Relaxed surfaces of MnTa2O6 (P42/mnm)

Miller indices refer to the conventional cell with roughly a = 4.8 Å, c = 9.3 Å. A slab's termination, or an adsorbate's site, needn't be the most stable one. Unless it was free, the lattice is the bulk crystal's, which may come from another functional.

A (100) slab with O added as an adsorbate (Mn8O49Ta16, net moment 2 μB), relaxed in r2SCAN+U with the first 24 atoms held:
73
Lattice="-9.5604 0 0 -4.7802 -9.3173 0 0 0 24.0498" pbc="T T F"
O -10.099 -7.549 6.093
O -5.319 -7.549 6.093
O -10.094 -1.765 6.093
O -5.315 -1.765 6.094
O -10.479 -4.658 6.338
O -5.699 -4.658 6.338
Mn -9.704 -9.316 7.028
Mn -4.923 -9.316 7.028
Ta -9.751 -6.2 7.251
Ta -4.971 -6.2 7.251
Ta -9.75 -3.116 7.25
Ta -4.97 -3.116 7.25
O -8.504 -4.658 7.835
O -3.724 -4.658 7.835
O -13.259 -7.574 8.103
O -8.478 -7.574 8.103
O -8.478 -1.745 8.106
O -3.697 -1.745 8.105
O -10.972 -6.331 8.657
O -6.192 -6.331 8.657
O -10.971 -2.984 8.657
O -6.19 -2.984 8.658
O -6.312 0 8.719
O -1.531 0 8.719
Ta -12.066 -7.829 9.571
Ta -7.283 -7.789 9.563
Mn -2.541 -4.684 9.559
Mn -7.365 -4.645 9.563
Ta -7.327 -1.553 9.61
Ta -2.486 -1.549 9.576
O -3.395 -0.006 10.429
O -8.252 -6.377 10.537
O -3.456 -2.988 10.522
O -8.176 -0.006 10.454
O -3.506 -6.386 10.586
O -8.24 -2.964 10.556
O -10.655 -7.565 10.962
O -5.77 -4.681 11.027
O -10.498 -4.616 10.979
O -5.845 -1.713 10.973
O -5.921 -7.658 11.079
O -1.105 -1.688 11.081
Mn -9.771 -9.267 11.854
Ta -4.936 -6.189 11.909
Ta -9.708 -6.074 11.854
Ta -4.863 -3.117 11.916
Ta -9.598 -2.998 12.114
Mn -0.454 -0.042 12.289
O -8.637 -4.671 12.743
O -3.966 -4.669 12.812
O -3.93 -1.664 12.902
O -4.06 -7.676 13.046
O -8.776 -7.571 12.99
O -8.625 -1.641 13.08
O -6.256 -3.108 13.293
O -11.151 -9.124 13.351
O -11.048 -6.21 13.356
O -6.243 -6.217 13.445
O -10.911 -3.382 13.352
O -1.896 -0.022 13.821
Ta -12.206 -7.709 14.245
Mn -11.888 -4.631 14.313
Mn -7.116 -4.589 14.285
Ta -7.56 -7.594 14.375
Ta -7.079 -1.515 14.5
Ta -3.427 -1.312 14.699
O -5.277 -1.479 15.178
O -12.521 -6.149 15.277
O -7.817 -5.989 15.323
O -7.687 -3.069 15.308
O -2.862 -2.936 15.315
O -12.62 -9.246 15.351
O -8.302 -8.843 15.6

A (100) slab with O added as an adsorbate (Mn8O49Ta16), relaxed in r2SCAN+U with the first 24 atoms held:
73
Lattice="-9.5604 0 0 -4.7802 -9.3173 0 0 0 24.0498" pbc="T T F"
O -10.099 -7.549 6.093
O -5.319 -7.549 6.093
O -10.094 -1.765 6.093
O -5.315 -1.765 6.094
O -10.479 -4.658 6.338
O -5.699 -4.658 6.338
Mn -9.704 -9.316 7.028
Mn -4.923 -9.316 7.028
Ta -9.751 -6.2 7.251
Ta -4.971 -6.2 7.251
Ta -9.75 -3.116 7.25
Ta -4.97 -3.116 7.25
O -8.504 -4.658 7.835
O -3.724 -4.658 7.835
O -13.259 -7.574 8.103
O -8.478 -7.574 8.103
O -8.478 -1.745 8.106
O -3.697 -1.745 8.105
O -10.972 -6.331 8.657
O -6.192 -6.331 8.657
O -10.971 -2.984 8.657
O -6.19 -2.984 8.658
O -6.312 0 8.719
O -1.531 0 8.719
Ta -12.04 -7.803 9.548
Ta -7.306 -7.767 9.593
Mn -7.36 -4.67 9.575
Mn -2.54 -4.628 9.57
Ta -7.308 -1.568 9.588
Ta -2.484 -1.517 9.577
O -8.18 -9.306 10.447
O -12.995 -9.309 10.45
O -3.466 -6.345 10.521
O -8.224 -2.972 10.521
O -8.221 -6.374 10.562
O -3.479 -2.942 10.563
O -10.646 -7.599 10.96
O -5.739 -4.661 11.049
O -5.866 -1.692 11.025
O -1.076 -1.708 10.957
O -5.791 -7.743 11.065
O -10.579 -4.593 11.085
Ta -4.813 -6.165 11.924
Ta -9.787 -6.1 11.937
Ta -4.894 -3.105 11.942
Mn -9.763 -9.278 11.974
Mn -4.917 -9.299 11.952
Ta -9.571 -2.972 12.083
O -8.699 -4.621 12.746
O -8.702 -1.419 12.736
O -3.907 -4.67 12.82
O -13.453 -7.608 12.947
O -8.65 -7.622 12.887
O -3.907 -1.685 12.989
O -6.183 -9.243 13.386
O -10.956 -6.352 13.374
O -6.169 -6.203 13.382
O -6.19 -3.105 13.408
O -10.899 -2.856 13.442
O -10.966 -9.277 13.626
Ta -7.362 -7.654 14.192
Ta -12.19 -7.868 14.329
Mn -7.169 -4.618 14.261
Ta -2.58 -1.536 14.307
Mn -2.485 -4.699 14.559
Ta -6.989 -1.597 14.735
O -7.985 -3.222 15.108
O -7.787 -9.201 15.242
O -7.795 -6.183 15.221
O -8.092 -0.036 15.274
O -2.892 -2.885 15.444
O -12.391 -6.469 15.478
O -5.738 -1.635 15.912

A (100) slab with O added as an adsorbate (Mn8O49Ta16), relaxed in r2SCAN+U with the first 24 atoms held:
73
Lattice="-9.5604 0 0 -4.7802 -9.3173 0 0 0 24.0498" pbc="T T F"
O -10.099 -7.549 6.093
O -5.319 -7.549 6.093
O -10.094 -1.765 6.093
O -5.315 -1.765 6.094
O -10.479 -4.658 6.338
O -5.699 -4.658 6.338
Mn -9.704 -9.316 7.028
Mn -4.923 -9.316 7.028
Ta -9.751 -6.2 7.251
Ta -4.971 -6.2 7.251
Ta -9.75 -3.116 7.25
Ta -4.97 -3.116 7.25
O -8.504 -4.658 7.835
O -3.724 -4.658 7.835
O -13.259 -7.574 8.103
O -8.478 -7.574 8.103
O -8.478 -1.745 8.106
O -3.697 -1.745 8.105
O -10.972 -6.331 8.657
O -6.192 -6.331 8.657
O -10.971 -2.984 8.657
O -6.19 -2.984 8.658
O -6.312 0 8.719
O -1.531 0 8.719
Mn -7.343 -4.675 9.549
Ta -12.079 -7.757 9.58
Ta -7.259 -7.827 9.553
Mn -2.556 -4.628 9.592
Ta -2.543 -1.584 9.627
Ta -7.265 -1.526 9.553
O -12.989 -9.302 10.445
O -3.402 0.001 10.448
O -3.502 -6.34 10.515
O -8.191 -2.975 10.52
O -8.182 -6.372 10.563
O -3.512 -2.945 10.574
O -5.785 -7.766 11.027
O -10.658 -7.563 11.003
O -10.479 -4.61 11.011
O -5.857 -1.667 10.99
O -1.068 -1.734 10.967
O -5.836 -4.67 11.129
Mn -4.913 -9.305 11.932
Ta -9.669 -6.091 11.861
Mn -9.765 -9.27 11.971
Ta -4.885 -6.171 11.975
Ta -5.026 -3.102 12.042
Ta -9.484 -2.966 12.017
O -8.723 -1.405 12.747
O -13.336 -7.623 12.846
O -3.959 -4.655 12.814
O -8.661 -4.601 12.787
O -8.656 -7.622 12.913
O -3.87 -1.676 12.947
O -1.418 -0.082 13.349
O -6.055 -6.523 13.425
O -10.897 -6.136 13.392
O -10.921 -3.077 13.386
O -6.223 -2.837 13.426
O -10.957 -9.097 13.63
Ta -7.356 -7.76 14.221
Ta -2.553 -1.628 14.246
Ta -12.148 -7.697 14.281
Mn -11.799 -4.641 14.301
Mn -7.709 -4.556 14.722
Ta -7.035 -1.432 14.793
O -8.245 -2.783 15.237
O -2.967 -0.061 15.248
O -12.824 -9.064 15.334
O -12.428 -6.101 15.277
O -2.89 -3.129 15.275
O -7.821 -6.438 15.369
O -5.776 -1.557 15.964

A (100) slab with O2H added as an adsorbate (HMn8O50Ta16, net moment 1 μB), relaxed in r2SCAN+U with the first 24 atoms held:
75
Lattice="-9.5604 0 0 -4.7802 -9.3173 0 0 0 24.0498" pbc="T T F"
O -10.099 -7.549 6.093
O -5.319 -7.549 6.093
O -10.094 -1.765 6.093
O -5.315 -1.765 6.094
O -10.479 -4.658 6.338
O -5.699 -4.658 6.338
Mn -9.704 -9.316 7.028
Mn -4.923 -9.316 7.028
Ta -9.751 -6.2 7.251
Ta -4.971 -6.2 7.251
Ta -9.75 -3.116 7.25
Ta -4.97 -3.116 7.25
O -8.504 -4.658 7.835
O -3.724 -4.658 7.835
O -13.259 -7.574 8.103
O -8.478 -7.574 8.103
O -8.478 -1.745 8.106
O -3.697 -1.745 8.105
O -10.972 -6.331 8.657
O -6.192 -6.331 8.657
O -10.971 -2.984 8.657
O -6.19 -2.984 8.658
O -6.312 0 8.719
O -1.531 0 8.719
Ta -12.042 -7.817 9.549
Ta -7.306 -7.774 9.588
Mn -7.36 -4.672 9.566
Mn -2.551 -4.646 9.57
Ta -7.313 -1.57 9.594
Ta -2.485 -1.531 9.583
O -8.176 -0.006 10.439
O -8.279 -6.365 10.538
O -8.252 -2.979 10.527
O -3.39 0.001 10.458
O -3.464 -6.358 10.551
O -3.476 -2.948 10.563
O -10.649 -7.627 10.971
O -5.881 -7.602 11.036
O -5.74 -4.667 11.036
O -5.872 -1.704 11.033
O -1.067 -1.707 10.995
O -10.59 -4.618 11.107
Ta -4.857 -6.188 11.909
Ta -9.762 -6.133 11.925
Ta -4.903 -3.129 11.948
Mn -9.777 -9.296 11.971
Mn -0.156 -0.018 11.99
Ta -9.598 -3.032 12.081
O -8.728 -4.665 12.802
O -3.919 -4.658 12.827
O -8.63 -7.63 12.892
O -8.532 -1.667 12.896
O -13.476 -7.635 12.954
O -3.924 -1.689 12.993
O -10.956 -6.418 13.379
O -6.169 -6.219 13.437
O -6.244 -3.174 13.365
O -10.93 -2.837 13.449
O -11 -9.315 13.629
O -6.215 -9.257 13.635
Ta -12.191 -7.84 14.302
Ta -7.404 -7.7 14.256
Mn -7.102 -4.675 14.336
Ta -2.633 -1.494 14.327
Mn -2.476 -4.682 14.482
Ta -7.258 -1.638 14.518
O -8.002 -3.225 15.155
O -8.056 -9.214 15.252
O -7.751 -6.197 15.302
O -8.115 -0.071 15.252
O -12.422 -6.453 15.456
O -2.886 -2.879 15.494
O -5.715 -1.877 15.675
O -5.454 -3.208 16.135
H -4.466 -3.168 16.138

A (100) slab with O2H added as an adsorbate (HMn8O50Ta16, net moment 1 μB), relaxed in r2SCAN+U with the first 24 atoms held:
75
Lattice="-9.5604 0 0 -4.7802 -9.3173 0 0 0 24.0498" pbc="T T F"
O -10.099 -7.549 6.093
O -5.319 -7.549 6.093
O -10.094 -1.765 6.093
O -5.315 -1.765 6.094
O -10.479 -4.658 6.338
O -5.699 -4.658 6.338
Mn -9.704 -9.316 7.028
Mn -4.923 -9.316 7.028
Ta -9.751 -6.2 7.251
Ta -4.971 -6.2 7.251
Ta -9.75 -3.116 7.25
Ta -4.97 -3.116 7.25
O -8.504 -4.658 7.835
O -3.724 -4.658 7.835
O -13.259 -7.574 8.103
O -8.478 -7.574 8.103
O -8.478 -1.745 8.106
O -3.697 -1.745 8.105
O -10.972 -6.331 8.657
O -6.192 -6.331 8.657
O -10.971 -2.984 8.657
O -6.19 -2.984 8.658
O -6.312 0 8.719
O -1.531 0 8.719
Ta -12.057 -7.77 9.588
Ta -7.301 -7.762 9.586
Mn -7.344 -4.652 9.564
Mn -2.557 -4.665 9.566
Ta -7.28 -1.541 9.583
Ta -2.493 -1.517 9.556
O -8.169 -9.313 10.44
O -13.012 -9.314 10.469
O -8.228 -6.34 10.52
O -8.23 -2.954 10.543
O -3.443 -2.972 10.52
O -3.461 -6.369 10.552
O -5.817 -7.667 10.993
O -10.617 -7.623 10.989
O -5.838 -1.687 11
O -1.045 -1.661 10.974
O -10.56 -4.664 11.079
O -5.758 -4.659 11.068
Ta -9.707 -3.171 11.92
Ta -4.836 -3.087 11.946
Mn -0.195 -0.001 11.888
Ta -9.632 -6.268 12.029
Ta -4.914 -6.164 11.958
Mn -9.602 -9.312 12.071
O -3.909 -4.679 12.81
O -8.695 -4.648 12.795
O -8.626 -1.574 12.809
O -13.437 -7.709 12.882
O -8.546 -7.585 12.889
O -3.752 -1.756 12.887
O -1.452 -0.008 13.187
O -10.939 -6.393 13.416
O -6.111 -6.32 13.428
O -10.819 -2.934 13.434
O -6.105 -2.937 13.404
O -10.921 -9.291 13.672
Ta -7.35 -1.557 14.172
Ta -12.187 -7.784 14.275
Ta -2.48 -1.527 14.322
Ta -7.242 -7.698 14.437
Mn -7.328 -4.601 14.441
Mn -2.532 -4.677 14.498
O -8.19 -9.314 14.953
O -8.076 -0.047 15.201
O -12.529 -6.44 15.434
O -7.876 -6.306 15.384
O -2.948 -2.905 15.394
O -7.816 -2.841 15.36
O -5.897 -8.375 15.738
H -9.559 -0.535 15.697
O -0.996 -0.495 15.771

A (100) slab with O2H added as an adsorbate (HMn8O50Ta16, net moment 1 μB), relaxed in r2SCAN+U with the first 24 atoms held:
75
Lattice="-9.5604 0 0 -4.7802 -9.3173 0 0 0 24.0498" pbc="T T F"
O -10.099 -7.549 6.093
O -5.319 -7.549 6.093
O -10.094 -1.765 6.093
O -5.315 -1.765 6.094
O -10.479 -4.658 6.338
O -5.699 -4.658 6.338
Mn -9.704 -9.316 7.028
Mn -4.923 -9.316 7.028
Ta -9.751 -6.2 7.251
Ta -4.971 -6.2 7.251
Ta -9.75 -3.116 7.25
Ta -4.97 -3.116 7.25
O -8.504 -4.658 7.835
O -3.724 -4.658 7.835
O -13.259 -7.574 8.103
O -8.478 -7.574 8.103
O -8.478 -1.745 8.106
O -3.697 -1.745 8.105
O -10.972 -6.331 8.657
O -6.192 -6.331 8.657
O -10.971 -2.984 8.657
O -6.19 -2.984 8.658
O -6.312 0 8.719
O -1.531 0 8.719
Ta -12.075 -7.774 9.592
Ta -7.285 -7.772 9.571
Mn -2.561 -4.688 9.577
Mn -7.344 -4.647 9.574
Ta -7.279 -1.531 9.577
Ta -2.499 -1.544 9.565
O -8.182 -0.007 10.436
O -8.223 -6.353 10.524
O -3.476 -2.981 10.504
O -3.419 -0.01 10.476
O -3.48 -6.377 10.561
O -8.181 -2.94 10.577
O -10.624 -7.617 10.973
O -5.851 -7.617 10.966
O -1.077 -1.756 10.957
O -10.548 -4.708 11.08
O -5.769 -4.648 11.089
O -5.759 -1.542 11.069
Mn -0.206 -0.022 11.914
Ta -9.608 -6.276 11.993
Ta -4.958 -6.203 11.984
Ta -9.717 -3.177 11.951
Ta -4.821 -3.13 11.972
Mn -4.852 -0.022 11.984
O -8.653 -7.83 12.794
O -8.682 -4.699 12.775
O -3.925 -4.676 12.829
O -13.421 -7.65 12.916
O -3.761 -1.778 12.916
O -8.628 -1.662 12.866
O -6.201 -6.399 13.402
O -10.86 -2.985 13.428
O -6.098 -2.969 13.41
O -6.121 -0.012 13.392
O -1.544 -0.047 13.409
O -10.851 -6.399 13.453
Ta -12.114 -7.739 14.237
Ta -7.321 -1.607 14.174
Ta -7.333 -7.833 14.447
Ta -2.534 -1.526 14.372
Mn -7.379 -4.673 14.465
Mn -2.496 -4.653 14.51
O -3.545 -0.064 15.058
O -7.823 -0.032 15.208
O -8.018 -6.374 15.291
O -12.553 -6.44 15.395
O -7.823 -2.88 15.351
O -2.875 -2.941 15.474
O -6.015 -8.339 15.849
H -9.632 -0.497 15.917
O -1.052 -0.454 15.952

A (100) slab with O2H added as an adsorbate (HMn8O50Ta16, net moment 1 μB), relaxed in r2SCAN+U with the first 24 atoms held:
75
Lattice="-9.5604 0 0 -4.7802 -9.3173 0 0 0 24.0498" pbc="T T F"
O -10.099 -7.549 6.093
O -5.319 -7.549 6.093
O -10.094 -1.765 6.093
O -5.315 -1.765 6.094
O -10.479 -4.658 6.338
O -5.699 -4.658 6.338
Mn -9.704 -9.316 7.028
Mn -4.923 -9.316 7.028
Ta -9.751 -6.2 7.251
Ta -4.971 -6.2 7.251
Ta -9.75 -3.116 7.25
Ta -4.97 -3.116 7.25
O -8.504 -4.658 7.835
O -3.724 -4.658 7.835
O -13.259 -7.574 8.103
O -8.478 -7.574 8.103
O -8.478 -1.745 8.106
O -3.697 -1.745 8.105
O -10.972 -6.331 8.657
O -6.192 -6.331 8.657
O -10.971 -2.984 8.657
O -6.19 -2.984 8.658
O -6.312 0 8.719
O -1.531 0 8.719
Ta -12.054 -7.774 9.569
Ta -7.278 -7.803 9.569
Mn -7.356 -4.677 9.557
Mn -2.55 -4.627 9.582
Ta -2.517 -1.557 9.609
Ta -7.279 -1.542 9.564
O -12.998 -9.306 10.454
O -8.17 -9.314 10.458
O -3.464 -6.336 10.519
O -8.194 -2.966 10.539
O -8.195 -6.381 10.568
O -3.495 -2.945 10.559
O -5.775 -7.75 11.025
O -10.635 -7.59 10.971
O -1.055 -1.731 10.972
O -5.843 -1.649 10.976
O -5.774 -4.673 11.051
O -10.514 -4.591 11.075
Mn -4.897 -9.309 11.925
Ta -4.86 -6.168 11.934
Ta -9.697 -6.124 11.935
Mn -9.76 -9.273 11.992
Ta -4.996 -3.102 11.977
Ta -9.542 -3.039 12.031
O -8.677 -4.635 12.799
O -3.968 -4.642 12.83
O -8.625 -1.442 12.765
O -13.355 -7.611 12.855
O -8.635 -7.62 12.919
O -3.898 -1.685 12.945
O -6.326 -2.954 13.293
O -1.371 -0.011 13.32
O -6.059 -6.412 13.405
O -10.922 -6.313 13.365
O -10.85 -2.912 13.452
O -10.941 -9.208 13.681
Ta -7.31 -7.716 14.213
Ta -2.559 -1.603 14.236
Ta -12.151 -7.769 14.278
Mn -2.44 -4.694 14.445
Ta -7.364 -1.532 14.488
Mn -7.268 -4.576 14.632
O -8.33 -2.91 15.136
O -12.971 -9.256 15.194
O -2.91 -0.005 15.232
O -7.719 -6.407 15.387
O -3.033 -2.942 15.378
O -12.385 -6.404 15.465
O -5.863 -1.881 15.688
O -5.674 -3.277 16
H -4.686 -3.296 15.953

A (100) slab with O2H added as an adsorbate (HMn8O50Ta16, net moment 1 μB), relaxed in r2SCAN+U with the first 24 atoms held:
75
Lattice="-9.5604 0 0 -4.7802 -9.3173 0 0 0 24.0498" pbc="T T F"
O -10.099 -7.549 6.093
O -5.319 -7.549 6.093
O -10.094 -1.765 6.093
O -5.315 -1.765 6.094
O -10.479 -4.658 6.338
O -5.699 -4.658 6.338
Mn -9.704 -9.316 7.028
Mn -4.923 -9.316 7.028
Ta -9.751 -6.2 7.251
Ta -4.971 -6.2 7.251
Ta -9.75 -3.116 7.25
Ta -4.97 -3.116 7.25
O -8.504 -4.658 7.835
O -3.724 -4.658 7.835
O -13.259 -7.574 8.103
O -8.478 -7.574 8.103
O -8.478 -1.745 8.106
O -3.697 -1.745 8.105
O -10.972 -6.331 8.657
O -6.192 -6.331 8.657
O -10.971 -2.984 8.657
O -6.19 -2.984 8.658
O -6.312 0 8.719
O -1.531 0 8.719
Mn -7.35 -4.663 9.546
Ta -12.06 -7.795 9.573
Ta -7.269 -7.802 9.559
Mn -2.56 -4.666 9.58
Ta -2.506 -1.578 9.606
Ta -7.294 -1.541 9.58
O -8.184 -0.004 10.426
O -8.227 -6.362 10.531
O -8.192 -2.969 10.544
O -3.484 -2.964 10.532
O -3.436 -0.009 10.484
O -3.453 -6.369 10.555
O -10.609 -7.647 10.973
O -5.853 -7.638 10.98
O -5.763 -4.682 11.029
O -1.062 -1.729 10.994
O -5.796 -1.587 11.009
O -10.535 -4.639 11.065
Mn -9.714 -9.298 11.924
Ta -4.906 -6.21 11.945
Ta -9.67 -6.12 11.877
Ta -4.961 -3.147 11.953
Mn -0.155 -0.022 11.999
Ta -9.559 -3.036 12.08
O -8.635 -7.758 12.816
O -8.687 -4.672 12.806
O -3.958 -4.648 12.813
O -13.385 -7.656 12.873
O -3.887 -1.698 12.921
O -8.546 -1.63 12.874
O -10.902 -9.275 13.315
O -6.274 -3.065 13.282
O -6.118 -6.451 13.399
O -10.827 -6.37 13.397
O -10.918 -2.93 13.425
O -1.381 -0.057 13.698
Ta -7.406 -7.811 14.232
Ta -12.077 -7.737 14.192
Ta -2.64 -1.567 14.311
Mn -2.424 -4.655 14.395
Ta -7.234 -1.658 14.471
Mn -7.203 -4.679 14.631
O -12.551 -9.283 15.22
O -8.18 -2.964 15.246
O -3.339 -0.012 15.199
O -12.517 -6.393 15.321
O -7.758 -6.472 15.398
O -2.921 -2.954 15.468
O -5.667 -1.994 15.601
O -5.513 -3.388 15.931
H -4.524 -3.41 15.951

A (100) slab with O2H added as an adsorbate (HMn8O50Ta16, net moment 1 μB), relaxed in r2SCAN+U with the first 24 atoms held:
75
Lattice="-9.5604 0 0 -4.7802 -9.3173 0 0 0 24.0498" pbc="T T F"
O -10.099 -7.549 6.093
O -5.319 -7.549 6.093
O -10.094 -1.765 6.093
O -5.315 -1.765 6.094
O -10.479 -4.658 6.338
O -5.699 -4.658 6.338
Mn -9.704 -9.316 7.028
Mn -4.923 -9.316 7.028
Ta -9.751 -6.2 7.251
Ta -4.971 -6.2 7.251
Ta -9.75 -3.116 7.25
Ta -4.97 -3.116 7.25
O -8.504 -4.658 7.835
O -3.724 -4.658 7.835
O -13.259 -7.574 8.103
O -8.478 -7.574 8.103
O -8.478 -1.745 8.106
O -3.697 -1.745 8.105
O -10.972 -6.331 8.657
O -6.192 -6.331 8.657
O -10.971 -2.984 8.657
O -6.19 -2.984 8.658
O -6.312 0 8.719
O -1.531 0 8.719
Ta -7.259 -7.828 9.549
Mn -7.35 -4.674 9.541
Ta -12.075 -7.773 9.58
Mn -2.559 -4.65 9.591
Ta -2.538 -1.591 9.625
Ta -7.277 -1.525 9.56
O -12.959 -9.314 10.43
O -8.242 -6.362 10.546
O -3.487 -6.354 10.546
O -8.221 -2.975 10.541
O -3.386 -0.011 10.464
O -3.513 -2.961 10.559
O -10.661 -7.583 11.021
O -5.859 -7.627 10.974
O -5.862 -1.672 10.991
O -1.08 -1.746 11.031
O -5.832 -4.689 11.092
O -10.503 -4.624 11.059
Ta -9.654 -6.119 11.879
Mn -9.775 -9.284 11.965
Ta -4.915 -6.202 11.958
Ta -5.033 -3.138 12.001
Ta -9.519 -3.035 12.039
Mn -0.18 -0.014 11.959
O -3.989 -4.653 12.825
O -8.683 -4.646 12.841
O -13.359 -7.664 12.859
O -3.92 -1.696 12.946
O -8.585 -1.615 12.918
O -8.667 -7.621 12.956
O -6.319 -2.973 13.343
O -6.074 -6.554 13.434
O -10.952 -6.191 13.405
O -10.959 -3.082 13.445
O -10.971 -9.143 13.645
O -1.459 -0.143 13.594
Ta -7.388 -7.813 14.284
Ta -12.159 -7.724 14.259
Mn -11.837 -4.673 14.307
Ta -2.653 -1.617 14.285
Ta -7.333 -1.535 14.553
Mn -7.298 -4.602 14.698
O -12.865 -9.187 15.279
O -12.471 -6.156 15.289
O -2.993 -3.182 15.307
O -8.249 -2.882 15.31
O -3.239 -0.092 15.269
O -7.691 -6.46 15.449
O -5.749 -1.947 15.655
H -4.641 -3.446 15.871
O -5.623 -3.351 15.97

A (100) slab with O2H added as an adsorbate (HMn8O50Ta16, net moment 1 μB), relaxed in r2SCAN+U with the first 24 atoms held:
75
Lattice="-9.5604 0 0 -4.7802 -9.3173 0 0 0 24.0498" pbc="T T F"
O -10.099 -7.549 6.093
O -5.319 -7.549 6.093
O -10.094 -1.765 6.093
O -5.315 -1.765 6.094
O -10.479 -4.658 6.338
O -5.699 -4.658 6.338
Mn -9.704 -9.316 7.028
Mn -4.923 -9.316 7.028
Ta -9.751 -6.2 7.251
Ta -4.971 -6.2 7.251
Ta -9.75 -3.116 7.25
Ta -4.97 -3.116 7.25
O -8.504 -4.658 7.835
O -3.724 -4.658 7.835
O -13.259 -7.574 8.103
O -8.478 -7.574 8.103
O -8.478 -1.745 8.106
O -3.697 -1.745 8.105
O -10.972 -6.331 8.657
O -6.192 -6.331 8.657
O -10.971 -2.984 8.657
O -6.19 -2.984 8.658
O -6.312 0 8.719
O -1.531 0 8.719
Ta -2.477 -1.498 9.542
Ta -12.041 -7.805 9.571
Ta -7.324 -7.74 9.601
Mn -2.548 -4.674 9.559
Mn -7.355 -4.648 9.577
Ta -7.309 -1.56 9.603
O -8.168 -9.31 10.45
O -8.183 -0.005 10.444
O -8.283 -6.338 10.523
O -3.461 -2.976 10.525
O -3.467 -6.371 10.569
O -8.272 -2.957 10.554
O -10.639 -7.631 10.998
O -5.881 -7.574 11.013
O -5.866 -1.705 11.043
O -1.095 -1.716 10.968
O -10.615 -4.677 11.133
O -5.742 -4.651 11.062
Ta -4.887 -6.169 11.932
Ta -4.806 -3.096 11.92
Mn -0.239 -0.003 11.918
Ta -9.764 -3.163 11.969
Mn -9.658 -9.305 12.051
Ta -9.667 -6.261 12.054
O -8.734 -4.662 12.818
O -3.904 -4.658 12.83
O -8.585 -7.589 12.915
O -8.611 -1.661 12.859
O -3.931 -7.655 12.975
O -3.861 -1.732 12.969
O -6.38 -9.238 13.419
O -10.971 -6.471 13.447
O -6.176 -6.188 13.443
O -6.176 -3.113 13.412
O -10.896 -2.845 13.446
O -6.206 -0.076 13.662
Ta -7.374 -1.639 14.214
Ta -12.213 -7.828 14.318
Mn -7.107 -4.649 14.299
Ta -2.591 -1.448 14.395
Ta -7.297 -7.717 14.463
Mn -2.581 -4.669 14.554
O -8.322 -9.239 15.081
O -8.107 -0.149 15.236
O -7.796 -6.091 15.278
O -7.762 -3.124 15.276
O -12.52 -6.488 15.482
O -2.945 -2.892 15.452
H -9.677 -0.484 15.824
O -6.005 -8.3 15.864
O -1.103 -0.42 15.949

A (100) slab with O2H added as an adsorbate (HMn8O50Ta16, net moment 1 μB), relaxed in r2SCAN+U with the first 24 atoms held:
75
Lattice="-9.5604 0 0 -4.7802 -9.3173 0 0 0 24.0498" pbc="T T F"
O -10.099 -7.549 6.093
O -5.319 -7.549 6.093
O -10.094 -1.765 6.093
O -5.315 -1.765 6.094
O -10.479 -4.658 6.338
O -5.699 -4.658 6.338
Mn -9.704 -9.316 7.028
Mn -4.923 -9.316 7.028
Ta -9.751 -6.2 7.251
Ta -4.971 -6.2 7.251
Ta -9.75 -3.116 7.25
Ta -4.97 -3.116 7.25
O -8.504 -4.658 7.835
O -3.724 -4.658 7.835
O -13.259 -7.574 8.103
O -8.478 -7.574 8.103
O -8.478 -1.745 8.106
O -3.697 -1.745 8.105
O -10.972 -6.331 8.657
O -6.192 -6.331 8.657
O -10.971 -2.984 8.657
O -6.19 -2.984 8.658
O -6.312 0 8.719
O -1.531 0 8.719
Ta -12.084 -7.753 9.607
Ta -7.275 -7.794 9.56
Mn -2.566 -4.672 9.583
Mn -7.343 -4.647 9.558
Ta -7.266 -1.512 9.568
Ta -2.523 -1.55 9.58
O -12.961 -9.311 10.445
O -3.388 -0.003 10.448
O -8.244 -6.344 10.522
O -3.499 -2.972 10.527
O -3.5 -6.368 10.564
O -8.238 -2.953 10.552
O -10.643 -7.606 11.032
O -5.875 -7.602 10.99
O -5.86 -1.683 11.007
O -1.103 -1.739 11
O -10.522 -4.679 11.054
O -5.831 -4.652 11.13
Ta -9.686 -3.178 11.894
Mn -0.228 -0.009 11.918
Ta -9.564 -6.272 11.993
Ta -4.973 -6.179 12.003
Ta -4.893 -3.104 11.983
Mn -4.88 0 12.039
O -8.675 -4.664 12.81
O -3.949 -4.661 12.816
O -13.407 -7.642 12.907
O -8.678 -1.654 12.918
O -3.8 -1.743 12.911
O -8.616 -7.619 12.957
O -10.963 -6.208 13.423
O -10.918 -3.117 13.427
O -6.145 -2.866 13.442
O -1.573 -0.103 13.435
O -6.142 -6.435 13.474
O -10.98 -9.195 13.649
Ta -7.382 -1.49 14.236
Ta -12.187 -7.681 14.285
Mn -11.84 -4.628 14.323
Ta -2.576 -1.524 14.351
Ta -7.311 -7.782 14.524
Mn -7.4 -4.58 14.525
O -3.538 -0.085 15.089
O -12.872 -9.228 15.228
O -12.508 -6.157 15.305
O -2.901 -3.144 15.298
O -7.904 -6.318 15.413
O -7.79 -2.771 15.448
O -6.042 -8.409 15.918
H -9.669 -0.546 15.873
O -1.09 -0.524 15.982
